Relaxed structures: Fm-3m CaTe(100) on 6H SiC(0001)B

5 cells of CaTe(100) on 12 of SiC(0001)B, with [001] along [11-20]; the film is strained by +0.5% and −3.3% in the plane and +0.7% along its normal. The learned potential PET-MAD placed the film on the substrate, for up to three pairs of terminations. DFT then relaxed up to 6 Å on each side of the interface, with the rest of the substrate held and the rest of the film rigid, and the same atoms of each slab alone.

The interface (108 C, 30 Ca, 108 Si and 30 Te atoms), relaxed in r2SCAN+rVV10:
276
Lattice="6.1485 0 0 -3.0743 15.9743 0 0 0 53.76" pbc="T T F"
Si 0.003 1.832 6.924
Si 1.49 4.412 6.925
Si 4.657 4.412 6.923
Si 3.077 7.157 6.924
Si -1.584 9.737 6.925
Si 1.583 9.737 6.923
Si 0.003 12.481 6.924
Si -1.491 15.062 6.923
Si 1.49 15.061 6.925
C -0.001 0.001 7.147
C 3.073 5.326 7.147
C -0.001 10.651 7.147
C 1.524 2.672 7.175
C 4.631 2.674 7.178
C -0.001 5.307 7.175
C 1.556 7.999 7.178
C 4.599 7.997 7.175
C 3.073 10.631 7.175
C -1.518 13.323 7.178
C 1.525 13.322 7.175
C -0.001 15.956 7.175
Si 3.074 0.032 9.038
Si 1.564 2.648 9.037
Si 4.585 2.648 9.039
Si -0.001 5.357 9.038
Si -1.51 7.972 9.037
Si 1.511 7.972 9.039
Si 3.074 10.682 9.038
Si -1.563 13.297 9.039
Si 1.565 13.297 9.037
Si 0 0.001 9.149
Si 3.074 5.326 9.149
Si 0 10.651 9.149
C 0 1.78 9.684
C 3.074 1.776 9.704
C 1.532 4.436 9.684
C 4.616 4.436 9.684
C 0 7.101 9.704
C 3.075 7.105 9.684
C -1.542 9.761 9.684
C 1.542 9.76 9.684
C 0 12.43 9.684
C 3.074 12.426 9.704
C -1.533 15.085 9.684
C 1.532 15.085 9.684
Si 0 1.775 11.585
Si 3.074 1.775 11.585
Si 1.537 4.437 11.585
Si 4.611 4.437 11.585
Si 0 7.1 11.585
Si 3.074 7.1 11.585
Si -1.537 9.762 11.585
Si 1.537 9.762 11.585
Si 0 12.424 11.585
Si 3.074 12.424 11.585
Si -1.537 15.087 11.585
Si 1.537 15.087 11.585
C 1.537 0.887 12.211
C 4.611 0.887 12.211
C 0 3.55 12.211
C 3.074 3.55 12.211
C 1.537 6.212 12.211
C 4.611 6.212 12.211
C 0 8.875 12.211
C 3.074 8.875 12.211
C -1.537 11.537 12.211
C 1.537 11.537 12.211
C 0 14.199 12.211
C 3.074 14.199 12.211
Si 1.537 0.887 14.097
Si 4.611 0.887 14.097
Si 0 3.55 14.097
Si 3.074 3.55 14.097
Si 1.537 6.212 14.097
Si 4.611 6.212 14.097
Si 0 8.875 14.097
Si 3.074 8.875 14.097
Si -1.537 11.537 14.097
Si 1.537 11.537 14.097
Si 0 14.199 14.097
Si 3.074 14.199 14.097
C 0 0 14.721
C 3.074 0 14.721
C 1.537 2.662 14.721
C 4.611 2.662 14.721
C 0 5.325 14.721
C 3.074 5.325 14.721
C -1.537 7.987 14.721
C 1.537 7.987 14.721
C 0 10.649 14.721
C 3.074 10.649 14.721
C -1.537 13.312 14.721
C 1.537 13.312 14.721
Si 0 0 16.612
Si 3.074 0 16.612
Si 1.537 2.662 16.612
Si 4.611 2.662 16.612
Si 0 5.325 16.612
Si 3.074 5.325 16.612
Si -1.537 7.987 16.612
Si 1.537 7.987 16.612
Si 0 10.649 16.612
Si 3.074 10.649 16.612
Si -1.537 13.312 16.612
Si 1.537 13.312 16.612
C 1.537 0.887 17.243
C 4.611 0.887 17.243
C 0 3.55 17.243
C 3.074 3.55 17.243
C 1.537 6.212 17.243
C 4.611 6.212 17.243
C 0 8.875 17.243
C 3.074 8.875 17.243
C -1.537 11.537 17.243
C 1.537 11.537 17.243
C 0 14.199 17.243
C 3.074 14.199 17.243
Si 1.537 0.887 19.128
Si 4.611 0.887 19.128
Si 0 3.55 19.128
Si 3.074 3.55 19.128
Si 1.537 6.212 19.128
Si 4.611 6.212 19.128
Si 0 8.875 19.128
Si 3.074 8.875 19.128
Si -1.537 11.537 19.128
Si 1.537 11.537 19.128
Si 0 14.199 19.128
Si 3.074 14.199 19.128
C 0 1.775 19.754
C 3.074 1.775 19.754
C 1.537 4.437 19.754
C 4.611 4.437 19.754
C 0 7.1 19.754
C 3.074 7.1 19.754
C -1.537 9.762 19.754
C 1.537 9.762 19.754
C 0 12.424 19.754
C 3.074 12.424 19.754
C -1.537 15.087 19.754
C 1.537 15.087 19.754
Si 0 1.775 21.64
Si 3.074 1.775 21.64
Si 1.537 4.437 21.64
Si 4.611 4.437 21.64
Si 0 7.1 21.64
Si 3.074 7.1 21.64
Si -1.537 9.762 21.64
Si 1.537 9.762 21.64
Si 0 12.424 21.64
Si 3.074 12.424 21.64
Si -1.537 15.087 21.64
Si 1.537 15.087 21.64
C 0 0 22.264
C 3.074 0 22.264
C 1.537 2.662 22.264
C 4.611 2.662 22.264
C 0 5.325 22.264
C 3.074 5.325 22.264
C -1.537 7.987 22.264
C 1.537 7.987 22.264
C 0 10.649 22.264
C 3.074 10.649 22.264
C -1.537 13.312 22.264
C 1.537 13.312 22.264
Si 1.537 2.676 24.138
Si 4.611 2.679 24.148
Si 1.537 7.996 24.146
Si -1.537 13.306 24.136
Si 1.537 13.323 24.148
Si 0.018 5.311 24.175
Si 3.056 5.311 24.175
Si -1.537 7.994 24.16
Si 0.018 10.636 24.169
Si 3.056 10.637 24.169
Si 0.009 15.97 24.151
Si 3.065 15.97 24.15
C 0.004 1.781 24.719
C 3.07 1.781 24.719
C 0.007 7.1 24.741
C 3.068 7.101 24.741
C 0.003 12.422 24.735
C 3.071 12.423 24.735
C 4.611 4.459 24.821
C -1.537 9.791 24.823
C -1.537 15.084 24.755
C 1.537 4.402 24.896
C 1.537 9.732 24.887
C 1.537 15.083 24.875
Si 0.058 1.737 26.561
Si 3.016 1.736 26.561
Si 0.076 7.05 26.59
Si 2.998 7.05 26.59
Si 0.079 12.385 26.584
Si 2.995 12.385 26.584
Si -1.537 15.181 26.613
Si 4.611 4.511 26.717
Si -1.537 9.861 26.716
Si 1.537 15.116 26.838
Si 1.537 4.418 26.934
Si 1.537 9.77 26.898
C 1.537 0.91 27.249
C 4.611 0.976 27.219
C 1.537 6.225 27.314
C 4.611 6.319 27.27
C 1.537 11.566 27.295
C -1.537 11.681 27.311
C -0.068 14.14 27.323
C 3.142 14.14 27.322
C -0.104 3.456 27.385
C 3.178 3.456 27.385
C -0.09 8.8 27.381
C 3.164 8.8 27.381
Si 4.611 2.51 28.312
Si 4.611 7.911 28.294
Si -1.537 13.358 28.277
Ca 1.537 13.206 29.386
Ca 1.535 7.568 29.574
Ca 1.535 1.747 29.685
Te 4.609 1.508 30.659
Te -1.538 13.975 30.696
Te 1.536 4.644 30.844
Te 4.609 7.72 30.793
Te 1.537 10.554 30.863
Ca 4.61 4.619 31.044
Ca -1.537 10.845 30.984
Te 1.54 1.313 33.893
Te 1.54 14.104 33.934
Ca 1.538 4.528 34.011
Te 1.54 7.7 34.034
Te -1.535 10.92 34.047
Ca 1.539 10.885 34.013
Ca 4.614 1.282 34.086
Te 4.613 4.527 34.077
Ca -1.534 14.146 34.114
Ca 4.614 7.727 34.169
Ca 1.539 1.322 37.223
Te 4.613 1.322 37.223
Te 1.539 4.517 37.223
Ca 4.613 4.517 37.223
Ca 1.539 7.712 37.223
Te 4.613 7.712 37.223
Ca -1.535 10.906 37.223
Te 1.539 10.906 37.223
Te -1.535 14.101 37.223
Ca 1.539 14.101 37.223
Te 1.539 1.322 40.425
Ca 4.613 1.322 40.425
Ca 1.539 4.517 40.425
Te 4.613 4.517 40.425
Te 1.539 7.712 40.425
Ca 4.613 7.712 40.425
Te -1.535 10.906 40.425
Ca 1.539 10.906 40.425
Ca -1.535 14.101 40.425
Te 1.539 14.101 40.425
Ca 1.544 1.327 43.647
Te 4.618 1.328 43.589
Te 1.544 4.523 43.589
Ca 4.618 4.522 43.647
Ca 1.544 7.717 43.647
Te 4.618 7.718 43.589
Ca -1.53 10.912 43.647
Te 1.544 10.913 43.589
Te -1.53 14.108 43.589
Ca 1.544 14.107 43.647
Ca 4.619 1.319 46.693
Ca 1.545 4.514 46.693
Ca 4.619 7.709 46.693
Ca 1.545 10.904 46.693
Ca -1.529 14.099 46.693
Te 1.546 1.319 46.871
Te 4.62 4.513 46.871
Te 1.546 7.708 46.871
Te -1.529 10.903 46.871
Te 1.546 14.098 46.871

The strained slab of Fm-3m CaTe(100) alone (30 Ca and 30 Te atoms), relaxed in r2SCAN+rVV10:
60
Lattice="6.1485 0 0 -3.0743 15.9743 0 0 0 30.24" pbc="T T F"
Te 4.617 1.323 7.076
Te 1.542 4.518 7.076
Te 4.62 7.713 7.074
Te 1.545 10.909 7.075
Te -1.529 14.104 7.075
Ca 1.542 1.322 7.255
Ca 4.617 4.517 7.255
Ca 1.543 7.709 7.254
Ca -1.53 10.907 7.254
Ca 1.545 14.102 7.254
Ca 4.616 1.32 10.293
Ca 1.541 4.514 10.293
Ca 4.616 7.71 10.292
Ca 1.542 10.904 10.292
Ca -1.532 14.098 10.292
Te 1.542 1.32 10.353
Te 4.616 4.516 10.355
Te 1.542 7.711 10.354
Te -1.533 10.906 10.353
Te 1.541 14.101 10.355
Ca 1.539 1.319 13.518
Te 4.613 1.319 13.518
Te 1.539 4.514 13.518
Ca 4.613 4.514 13.518
Ca 1.539 7.709 13.518
Te 4.613 7.709 13.518
Ca -1.535 10.904 13.518
Te 1.539 10.904 13.518
Te -1.535 14.099 13.518
Ca 1.539 14.099 13.518
Te 1.539 1.319 16.721
Ca 4.613 1.319 16.721
Ca 1.539 4.514 16.721
Te 4.613 4.514 16.721
Te 1.539 7.709 16.721
Ca 4.613 7.709 16.721
Te -1.535 10.904 16.721
Ca 1.539 10.904 16.721
Ca -1.535 14.099 16.721
Te 1.539 14.099 16.721
Ca 1.544 1.325 19.942
Te 4.618 1.326 19.885
Te 1.544 4.521 19.885
Ca 4.618 4.519 19.942
Ca 1.544 7.714 19.942
Te 4.618 7.715 19.885
Ca -1.531 10.909 19.942
Te 1.544 10.91 19.885
Te -1.531 14.105 19.885
Ca 1.544 14.104 19.942
Ca 4.619 1.317 22.988
Ca 1.545 4.511 22.988
Ca 4.619 7.706 22.988
Ca 1.545 10.901 22.988
Ca -1.529 14.096 22.988
Te 1.545 1.316 23.166
Te 4.62 4.511 23.166
Te 1.545 7.706 23.166
Te -1.529 10.901 23.166
Te 1.545 14.095 23.166

The interface (108 C, 30 Ca, 108 Si and 30 Te atoms), relaxed in r2SCAN+rVV10:
276
Lattice="6.1485 0 0 -3.0743 15.9743 0 0 0 53.76" pbc="T T F"
C 4.612 4.437 6.716
C 1.538 9.762 6.716
C -1.537 15.087 6.716
Si 4.612 0.888 7.355
Si 1.537 6.212 7.355
Si -1.537 11.537 7.355
Si 1.535 0.819 7.604
Si -0.059 3.586 7.607
Si 3.133 3.585 7.606
Si 4.61 6.144 7.604
Si 0.059 8.91 7.606
Si 3.016 8.91 7.607
Si 1.535 11.469 7.604
Si -0.059 14.235 7.607
Si 3.133 14.235 7.606
C -0.014 1.767 8.065
C 3.088 1.767 8.061
C 1.537 4.454 8.064
C 0.014 7.091 8.061
C 3.06 7.092 8.065
C -1.537 9.778 8.064
C -0.014 12.417 8.065
C 3.088 12.416 8.061
C 1.537 15.103 8.064
C 4.611 4.438 8.422
C 1.537 9.762 8.422
C -1.537 15.087 8.422
Si -0.007 1.772 10.037
Si 3.079 1.77 10.035
Si 1.537 4.445 10.035
Si 0.005 7.095 10.035
Si 3.067 7.096 10.037
Si -1.537 9.769 10.035
Si -0.007 12.421 10.037
Si 3.079 12.42 10.035
Si 1.537 15.094 10.035
Si 4.611 4.436 10.203
Si 1.537 9.761 10.203
Si -1.537 15.085 10.203
C 1.536 2.662 10.638
C 4.611 7.987 10.638
C 1.536 13.312 10.638
C 3.092 0.009 10.687
C 6.13 0.011 10.688
C 4.61 2.641 10.689
C 0.017 5.334 10.687
C 3.056 5.335 10.688
C 1.535 7.966 10.689
C -0.018 10.66 10.688
C 3.092 10.658 10.687
C -1.539 13.29 10.689
Si 0 0 12.581
Si 3.074 0 12.581
Si 1.537 2.662 12.581
Si 4.611 2.662 12.581
Si 0 5.325 12.581
Si 3.074 5.325 12.581
Si -1.537 7.987 12.581
Si 1.537 7.987 12.581
Si 0 10.649 12.581
Si 3.074 10.649 12.581
Si -1.537 13.312 12.581
Si 1.537 13.312 12.581
C 0 1.775 13.212
C 3.074 1.775 13.212
C 1.537 4.437 13.212
C 4.611 4.437 13.212
C 0 7.1 13.212
C 3.074 7.1 13.212
C -1.537 9.762 13.212
C 1.537 9.762 13.212
C 0 12.424 13.212
C 3.074 12.424 13.212
C -1.537 15.087 13.212
C 1.537 15.087 13.212
Si 0 1.775 15.097
Si 3.074 1.775 15.097
Si 1.537 4.437 15.097
Si 4.611 4.437 15.097
Si 0 7.1 15.097
Si 3.074 7.1 15.097
Si -1.537 9.762 15.097
Si 1.537 9.762 15.097
Si 0 12.424 15.097
Si 3.074 12.424 15.097
Si -1.537 15.087 15.097
Si 1.537 15.087 15.097
C 1.537 0.887 15.723
C 4.611 0.887 15.723
C 0 3.55 15.723
C 3.074 3.55 15.723
C 1.537 6.212 15.723
C 4.611 6.212 15.723
C 0 8.875 15.723
C 3.074 8.875 15.723
C -1.537 11.537 15.723
C 1.537 11.537 15.723
C 0 14.199 15.723
C 3.074 14.199 15.723
Si 1.537 0.887 17.609
Si 4.611 0.887 17.609
Si 0 3.55 17.609
Si 3.074 3.55 17.609
Si 1.537 6.212 17.609
Si 4.611 6.212 17.609
Si 0 8.875 17.609
Si 3.074 8.875 17.609
Si -1.537 11.537 17.609
Si 1.537 11.537 17.609
Si 0 14.199 17.609
Si 3.074 14.199 17.609
C 0 0 18.233
C 3.074 0 18.233
C 1.537 2.662 18.233
C 4.611 2.662 18.233
C 0 5.325 18.233
C 3.074 5.325 18.233
C -1.537 7.987 18.233
C 1.537 7.987 18.233
C 0 10.649 18.233
C 3.074 10.649 18.233
C -1.537 13.312 18.233
C 1.537 13.312 18.233
Si 0 0 20.124
Si 3.074 0 20.124
Si 1.537 2.662 20.124
Si 4.611 2.662 20.124
Si 0 5.325 20.124
Si 3.074 5.325 20.124
Si -1.537 7.987 20.124
Si 1.537 7.987 20.124
Si 0 10.649 20.124
Si 3.074 10.649 20.124
Si -1.537 13.312 20.124
Si 1.537 13.312 20.124
C 1.537 0.887 20.755
C 4.611 0.887 20.755
C 0 3.55 20.755
C 3.074 3.55 20.755
C 1.537 6.212 20.755
C 4.611 6.212 20.755
C 0 8.875 20.755
C 3.074 8.875 20.755
C -1.537 11.537 20.755
C 1.537 11.537 20.755
C 0 14.199 20.755
C 3.074 14.199 20.755
Si 1.537 0.887 22.64
Si 4.611 0.887 22.64
Si 0 3.55 22.64
Si 3.074 3.55 22.64
Si 1.537 6.212 22.64
Si 4.611 6.212 22.64
Si 0 8.875 22.64
Si 3.074 8.875 22.64
Si -1.537 11.537 22.64
Si 1.537 11.537 22.64
Si 0 14.199 22.64
Si 3.074 14.199 22.64
C 1.541 4.437 23.246
C -0.002 7.099 23.246
C -0.001 1.775 23.252
C 3.072 1.772 23.262
C 4.609 4.437 23.25
C 3.076 7.098 23.254
C -1.534 9.763 23.254
C 1.538 9.763 23.254
C 0.001 12.426 23.266
C 3.074 12.425 23.258
C -1.539 15.087 23.271
C 1.532 15.087 23.269
Si -0.024 1.786 25.145
Si 1.544 4.434 25.131
Si 4.604 4.422 25.143
Si 0.011 7.104 25.138
Si -1.521 9.763 25.145
Si 3.071 1.774 25.165
Si 3.072 7.102 25.153
Si 1.544 9.751 25.151
Si -0.005 12.431 25.173
Si 3.09 12.433 25.157
Si -1.553 15.078 25.183
Si 1.517 15.093 25.174
C 1.518 2.668 25.747
C 0.009 5.312 25.706
C -1.528 7.994 25.748
C 1.539 7.98 25.732
C 3.092 10.647 25.743
C 3.054 0 25.815
C 6.119 0.017 25.773
C 4.601 2.662 25.761
C 3.07 5.322 25.766
C 0.009 10.646 25.773
C -1.539 13.306 25.793
C 1.551 13.315 25.788
Si 1.526 2.681 27.64
Si -0.071 5.333 27.576
Si 3.058 10.591 27.627
Si 2.862 0.124 27.727
Si 4.542 2.708 27.684
Si 3.203 5.397 27.677
Si -1.514 7.885 27.653
Si 1.526 7.965 27.664
Si 0.157 10.718 27.667
Si -1.488 13.327 27.737
Si 1.533 13.254 27.693
Si 3.072 15.957 27.668
C 0.03 7.051 28.211
C 3.071 7.132 28.236
C -0.054 1.812 28.258
C 3.033 1.856 28.301
C 4.638 4.445 28.27
C 1.57 9.711 28.252
C 0.016 12.43 28.321
C 3.117 12.372 28.277
C -1.615 15.074 28.316
Te 0.052 2.2 30.45
Ca -0.514 5.728 30.527
Ca 2.67 8.604 30.454
Te 3.16 12.009 30.468
Ca 3.12 2.324 30.807
Ca 0.084 11.997 30.846
Ca -2.636 15.099 30.832
Te 2.586 5.48 31.149
Te -0.388 8.833 31.13
Te 0.393 15.134 31.189
Te 3.048 2.364 34.103
Te -0.099 5.486 34.1
Te 2.99 8.805 34.109
Te -0.019 11.933 34.113
Ca -0.027 2.339 34.243
Ca 2.984 5.595 34.187
Ca -0.078 8.704 34.18
Ca 0.07 15.136 34.196
Te 3.155 15.127 34.15
Ca 3.054 11.942 34.255
Te -0.035 2.351 37.346
Ca 3.039 2.351 37.346
Ca -0.035 5.546 37.346
Te 3.039 5.546 37.346
Te -0.035 8.741 37.346
Ca 3.039 8.741 37.346
Ca -0.035 11.935 37.346
Te 3.039 11.935 37.346
Te -0.035 15.13 37.346
Ca 3.039 15.13 37.346
Ca -0.035 2.351 40.549
Te 3.039 2.351 40.549
Te -0.035 5.546 40.549
Ca 3.039 5.546 40.549
Ca -0.035 8.741 40.549
Te 3.039 8.741 40.549
Te -0.035 11.935 40.549
Ca 3.039 11.935 40.549
Ca -0.035 15.13 40.549
Te 3.039 15.13 40.549
Te -0.03 2.357 43.713
Te 3.044 5.552 43.713
Te -0.03 8.747 43.713
Te 3.044 11.942 43.713
Te -0.03 15.137 43.713
Ca 3.044 2.356 43.771
Ca -0.03 5.551 43.771
Ca 3.044 8.746 43.771
Ca -0.03 11.941 43.771
Ca 3.044 15.136 43.771
Ca -0.029 2.348 46.816
Ca 3.045 5.543 46.816
Ca -0.029 8.738 46.816
Ca 3.045 11.933 46.816
Ca -0.029 15.128 46.816
Te 3.045 2.348 46.995
Te -0.029 5.543 46.995
Te 3.046 8.737 46.995
Te -0.029 11.932 46.995
Te 3.046 15.127 46.995

The interface (108 C, 30 Ca, 108 Si and 30 Te atoms), relaxed in r2SCAN+rVV10:
276
Lattice="6.1485 0 0 -3.0743 15.9743 0 0 0 53.76" pbc="T T F"
Si 1.538 0.93 6.819
Si 0.038 3.525 6.819
Si 3.036 3.524 6.818
Si 4.613 6.254 6.819
Si -0.038 8.849 6.818
Si 3.112 8.85 6.819
Si 1.538 11.579 6.819
Si 0.038 14.174 6.819
Si 3.036 14.173 6.818
C 0.026 1.786 7.104
C 3.053 1.784 7.1
C 1.537 4.404 7.103
C 4.61 4.434 7.066
C -0.021 7.109 7.1
C 3.1 7.111 7.104
C -1.537 9.728 7.103
C 1.536 9.758 7.066
C 0.026 12.436 7.104
C 3.053 12.434 7.1
C -1.538 15.083 7.066
C 1.537 15.053 7.103
Si -0.006 1.771 8.986
Si 3.081 1.769 8.985
Si 1.538 4.443 8.985
Si 0.007 7.094 8.985
Si 3.068 7.096 8.986
Si -1.537 9.768 8.985
Si -0.006 12.421 8.986
Si 3.081 12.419 8.985
Si 1.538 15.093 8.985
Si 4.611 4.436 9.077
Si 1.537 9.761 9.077
Si -1.538 15.086 9.077
C 3.077 0 9.619
C 6.144 0.002 9.619
C 1.538 2.662 9.637
C 4.61 2.658 9.619
C 0.003 5.325 9.619
C 3.07 5.327 9.619
C -1.536 7.986 9.637
C 1.536 7.982 9.619
C 3.078 10.65 9.619
C -0.004 10.652 9.619
C -1.538 13.307 9.619
C 1.538 13.311 9.637
Si 0 0 11.524
Si 3.074 0 11.524
Si 1.537 2.662 11.524
Si 4.611 2.662 11.524
Si 0 5.325 11.524
Si 3.074 5.325 11.524
Si -1.537 7.987 11.524
Si 1.537 7.987 11.524
Si 0 10.649 11.524
Si 3.074 10.649 11.524
Si -1.537 13.312 11.524
Si 1.537 13.312 11.524
C 0 1.775 12.155
C 3.074 1.775 12.155
C 1.537 4.437 12.155
C 4.611 4.437 12.155
C 0 7.1 12.155
C 3.074 7.1 12.155
C -1.537 9.762 12.155
C 1.537 9.762 12.155
C 0 12.424 12.155
C 3.074 12.424 12.155
C -1.537 15.087 12.155
C 1.537 15.087 12.155
Si 0 1.775 14.04
Si 3.074 1.775 14.04
Si 1.537 4.437 14.04
Si 4.611 4.437 14.04
Si 0 7.1 14.04
Si 3.074 7.1 14.04
Si -1.537 9.762 14.04
Si 1.537 9.762 14.04
Si 0 12.424 14.04
Si 3.074 12.424 14.04
Si -1.537 15.087 14.04
Si 1.537 15.087 14.04
C 1.537 0.887 14.666
C 4.611 0.887 14.666
C 0 3.55 14.666
C 3.074 3.55 14.666
C 1.537 6.212 14.666
C 4.611 6.212 14.666
C 0 8.875 14.666
C 3.074 8.875 14.666
C -1.537 11.537 14.666
C 1.537 11.537 14.666
C 0 14.199 14.666
C 3.074 14.199 14.666
Si 1.537 0.887 16.551
Si 4.611 0.887 16.551
Si 0 3.55 16.551
Si 3.074 3.55 16.551
Si 1.537 6.212 16.551
Si 4.611 6.212 16.551
Si 0 8.875 16.551
Si 3.074 8.875 16.551
Si -1.537 11.537 16.551
Si 1.537 11.537 16.551
Si 0 14.199 16.551
Si 3.074 14.199 16.551
C 0 0 17.176
C 3.074 0 17.176
C 1.537 2.662 17.176
C 4.611 2.662 17.176
C 0 5.325 17.176
C 3.074 5.325 17.176
C -1.537 7.987 17.176
C 1.537 7.987 17.176
C 0 10.649 17.176
C 3.074 10.649 17.176
C -1.537 13.312 17.176
C 1.537 13.312 17.176
Si 0 0 19.067
Si 3.074 0 19.067
Si 1.537 2.662 19.067
Si 4.611 2.662 19.067
Si 0 5.325 19.067
Si 3.074 5.325 19.067
Si -1.537 7.987 19.067
Si 1.537 7.987 19.067
Si 0 10.649 19.067
Si 3.074 10.649 19.067
Si -1.537 13.312 19.067
Si 1.537 13.312 19.067
C 1.537 0.887 19.698
C 4.611 0.887 19.698
C 0 3.55 19.698
C 3.074 3.55 19.698
C 1.537 6.212 19.698
C 4.611 6.212 19.698
C 0 8.875 19.698
C 3.074 8.875 19.698
C -1.537 11.537 19.698
C 1.537 11.537 19.698
C 0 14.199 19.698
C 3.074 14.199 19.698
Si 1.537 0.887 21.583
Si 4.611 0.887 21.583
Si 0 3.55 21.583
Si 3.074 3.55 21.583
Si 1.537 6.212 21.583
Si 4.611 6.212 21.583
Si 0 8.875 21.583
Si 3.074 8.875 21.583
Si -1.537 11.537 21.583
Si 1.537 11.537 21.583
Si 0 14.199 21.583
Si 3.074 14.199 21.583
C 0 1.775 22.209
C 3.074 1.775 22.209
C 1.537 4.437 22.209
C 4.611 4.437 22.209
C 0 7.1 22.209
C 3.074 7.1 22.209
C -1.537 9.762 22.209
C 1.537 9.762 22.209
C 0 12.424 22.209
C 3.074 12.424 22.209
C -1.537 15.087 22.209
C 1.537 15.087 22.209
Si 0.034 1.749 24.086
Si 3.032 1.756 24.089
Si 1.52 4.43 24.148
Si 4.619 4.48 24.076
Si -0.006 7.067 24.094
Si 3.069 7.09 24.087
Si -1.533 9.761 24.118
Si 1.523 9.761 24.117
Si -0.037 12.4 24.104
Si 3.106 12.426 24.069
Si 1.539 15.136 24.084
Si -1.546 15.087 24.154
C 4.615 2.665 24.509
C 1.538 13.315 24.527
C 1.529 7.975 24.676
C 4.606 7.981 24.676
C 3.068 10.668 24.728
C 3.08 0 24.757
C 6.133 0.007 24.804
C 1.522 2.648 24.788
C -0.018 5.31 24.785
C 3.08 5.334 24.75
C -0.005 10.632 24.83
C -1.543 13.302 24.789
Si 4.606 2.654 26.261
Si 1.512 13.327 26.291
Si -1.478 7.917 26.534
Si 1.452 7.894 26.535
Si 3.045 10.726 26.613
Si 3.04 5.287 26.674
Si -0.004 15.959 26.707
Si 1.525 2.722 26.786
Si 0.007 5.298 26.812
Si 0.014 10.636 26.831
Si -1.525 13.389 26.777
Si 3.06 15.948 26.83
C 3.173 1.825 27.19
C 0.123 12.486 27.242
C -0.162 1.843 27.327
C 4.556 4.291 27.263
C 1.561 4.468 27.348
C -0.023 7.109 27.258
C 3.071 7.17 27.253
C -1.638 9.694 27.312
C 1.614 9.655 27.299
C 2.96 12.496 27.268
C 1.504 14.925 27.27
C -1.515 15.138 27.361
Si 3.057 8.806 28.218
Si 4.378 2.667 28.406
Si 1.552 13.26 28.492
Ca -0.07 8.38 29.512
Ca 2.694 5.395 29.588
Ca -0.507 15.07 29.732
Te 0.109 11.732 30.609
Te 3.255 2.205 30.68
Te -0.232 5.346 30.693
Te 3.005 8.533 30.704
Te 2.734 14.869 30.687
Ca 0.184 2.27 30.791
Ca 3.184 11.759 30.853
Te 0.053 2.139 33.849
Ca -0.056 5.45 33.819
Te -0.034 8.618 33.825
Te -0.095 14.994 33.809
Te 3.017 5.344 33.882
Te 3.085 11.707 33.907
Ca 0.012 11.783 33.884
Ca 2.983 14.906 33.907
Ca 3.128 2.206 34.002
Ca 3.039 8.47 34.007
Ca -0.029 2.172 37.076
Te 3.046 2.172 37.076
Te -0.029 5.367 37.076
Ca 3.046 5.367 37.076
Ca -0.029 8.561 37.076
Te 3.046 8.561 37.076
Te -0.029 11.756 37.076
Ca 3.046 11.756 37.076
Ca -0.029 14.951 37.076
Te 3.046 14.951 37.076
Te -0.029 2.172 40.279
Ca 3.046 2.172 40.279
Ca -0.029 5.367 40.279
Te 3.046 5.367 40.279
Te -0.029 8.561 40.279
Ca 3.046 8.561 40.279
Ca -0.029 11.756 40.279
Te 3.046 11.756 40.279
Te -0.029 14.951 40.279
Ca 3.046 14.951 40.279
Te 3.05 2.178 43.443
Te -0.024 5.373 43.443
Te 3.05 8.568 43.443
Te -0.024 11.763 43.443
Te 3.05 14.958 43.443
Ca -0.024 2.177 43.501
Ca 3.05 5.372 43.501
Ca -0.024 8.567 43.501
Ca 3.05 11.762 43.501
Ca -0.024 14.956 43.501
Ca 3.052 2.169 46.546
Ca -0.023 5.364 46.546
Ca 3.052 8.559 46.546
Ca -0.023 11.754 46.546
Ca 3.052 14.948 46.546
Te -0.022 2.168 46.724
Te 3.052 5.363 46.724
Te -0.022 8.558 46.724
Te 3.052 11.753 46.724
Te -0.022 14.948 46.724
